Relaxed point defects in Al4SbAs3 (P63mc)

Each is one defect in a periodic cell, named by the atoms that it adds and removes. Nearby atoms may have rearranged, and its site needn't be the most stable one. Unless it was free, the lattice is the bulk crystal's, which may come from another functional.

One Al vacancy (Al31As24Sb8), relaxed in r2SCAN+rVV10:
63
Lattice="-4.0828 7.0717 -6.715 4.0828 -7.0717 -6.715 -12.2485 -7.0717 -13.43" pbc="T T T"
As -10.184 -5.914 -24.334
Al -10.272 -8.211 -23.464
Al -12.225 -4.841 -23.462
As -10.204 -8.257 -20.986
As -12.283 -4.795 -20.985
Sb -8.185 -4.686 -20.965
Al -8.123 -9.456 -20.285
Al -12.205 -2.399 -20.315
Al -10.297 -5.965 -20.077
As -6.069 -5.96 -17.682
Sb -12.231 -2.374 -17.652
Sb -8.158 -9.447 -17.642
As -10.179 -5.909 -17.588
As -8.181 -2.351 -17.612
Sb -4.114 -2.318 -17.646
Al -8.066 -4.744 -16.883
Al -10.121 -1.072 -16.763
Al -6.254 -1.084 -16.76
Al -10.286 -8.214 -16.74
Al -6.034 -8.232 -16.693
Al -12.212 -4.822 -16.734
Al -4.131 -4.782 -16.737
As -10.212 -8.291 -14.272
As -6.212 -8.073 -14.252
As -12.08 -4.777 -14.26
As -4.43 -4.681 -14.287
As -10.117 -1.246 -14.282
As -6.154 -1.085 -14.285
As -2.021 -1.147 -14.278
Sb -7.647 -4.912 -14.197
Al -4.12 -2.317 -13.59
Al -4.206 -9.242 -13.381
Al -10.073 -6.015 -13.365
Al -2.399 -5.903 -13.384
Al -8.056 -2.331 -13.371
Al -10.098 1.094 -13.419
Al -6.229 1.192 -13.375
As -6.113 -5.924 -11.055
As -2.122 -5.86 -10.928
As -8.171 -2.368 -10.9
Sb -4.108 -2.34 -10.933
As -0.004 -2.316 -10.91
As -6.176 1.202 -10.902
As -2.02 1.176 -10.913
Al -8.084 -4.764 -10.183
Al -0.021 -4.705 -10.22
Al -4.097 2.37 -10.201
Al -4.189 -4.826 -10.048
Al -6.245 -1.11 -10.034
Al -1.969 -1.123 -10.033
As -4.103 -4.695 -7.57
Sb 0.046 -4.706 -7.568
As -2.05 -1.168 -7.561
As -6.238 -1.119 -7.559
Sb -4.228 2.347 -7.549
Al -4.151 -2.313 -6.857
Al 2.212 -5.933 -6.667
Al -0.006 -2.24 -6.675
Al -2.03 1.12 -6.667
Al -4.102 4.824 -6.665
As -0.006 -2.319 -4.204
As -2.017 1.183 -4.194
Al -1.959 -1.115 -3.318
